Relaxed crystal structures

Na2RuTaO6 (P21/c), relaxed in r2SCAN:
{"group": "P2_1/n", "cell": {"a": 5.39, "b": 5.436, "c": 7.679, "beta": 90.03}, "sites": [["Na", "4e", 0.9966, 0.0276, 0.2502], ["Ru", "2b", 0.5, 0, 0], ["Ta", "2c", 0, 0.5, 0], ["O", "4e", 0.0629, 0.4876, 0.2526], ["O", "4e", 0.7057, 0.2883, 0.0319], ["O", "4e", 0.2111, 0.2071, 0.9678]]}

Na2RuNbO6 (P21/c), relaxed in r2SCAN:
{"group": "P2_1/n", "cell": {"a": 5.393, "b": 5.438, "c": 7.682, "beta": 90.03}, "sites": [["Na", "4e", 0.9966, 0.0275, 0.2502], ["Ru", "2b", 0.5, 0, 0], ["Nb", "2c", 0, 0.5, 0], ["O", "4e", 0.0621, 0.488, 0.2528], ["O", "4e", 0.7058, 0.2878, 0.0315], ["O", "4e", 0.2117, 0.2073, 0.9681]]}

Na2TiIrO6 (P21/c), relaxed in r2SCAN:
{"group": "P2_1/n", "cell": {"a": 5.327, "b": 5.364, "c": 7.585, "beta": 90.02}, "sites": [["Na", "4e", 0.9962, 0.0276, 0.2499], ["Ir", "2b", 0.5, 0, 0], ["Ti", "2c", 0, 0.5, 0], ["O", "4e", 0.0603, 0.4896, 0.2519], ["O", "4e", 0.7084, 0.2867, 0.0308], ["O", "4e", 0.2129, 0.2096, 0.9694]]}

Na2WTcO6 (P21/c), relaxed in r2SCAN:
{"group": "P2_1/n", "cell": {"a": 5.386, "b": 5.423, "c": 7.676, "beta": 89.97}, "sites": [["Na", "4e", 0.9985, 0.0245, 0.2501], ["Tc", "2b", 0.5, 0, 0], ["W", "2c", 0, 0.5, 0], ["O", "4e", 0.0559, 0.4892, 0.246], ["O", "4e", 0.7131, 0.2955, 0.0281], ["O", "4e", 0.2035, 0.2138, 0.9713]]}

Na2FeO4 (Cmcm), relaxed in r2SCAN:
{"group": "Cmcm", "cell": {"a": 5.761, "b": 9.128, "c": 7.12}, "sites": [["Fe", "4c", 0, 0.3536, 0.25], ["Na", "4a", 0, 0, 0], ["Na", "4c", 0, 0.6854, 0.25], ["O", "8f", 0, 0.25, 0.0643], ["O", "8g", 0.2322, 0.4591, 0.25]]}

Na2WTcO6 (R3), relaxed in r2SCAN:
{"group": "R3", "cell": {"a": 5.281, "c": 15.574}, "sites": [["Tc", "3a", 0, 0, 0.162], ["W", "3a", 0, 0, 0.845], ["Na", "3a", 0, 0, 0.3635], ["Na", "3a", 0, 0, 0.6442], ["O", "9b", 0.3376, 0.0526, 0.24], ["O", "9b", 0.3545, 0.2921, 0.1001]]}

Na2WTcO6 (P21/m), relaxed in r2SCAN:
{"group": "P2_1/m", "cell": {"a": 5.422, "b": 7.682, "c": 5.392, "beta": 89.98}, "sites": [["Tc", "2c", 0, 0, 0.5], ["W", "2b", 0.5, 0, 0], ["Na", "2e", 0.0199, 0.25, 1.0015], ["Na", "2e", 0.5262, 0.25, 0.501], ["O", "2e", 0.4899, 0.25, 0.0534], ["O", "2e", 0.9902, 0.25, 0.4519], ["O", "4f", 0.2993, 0.0256, 0.7142], ["O", "4f", 0.2145, 0.9743, 0.1996]]}
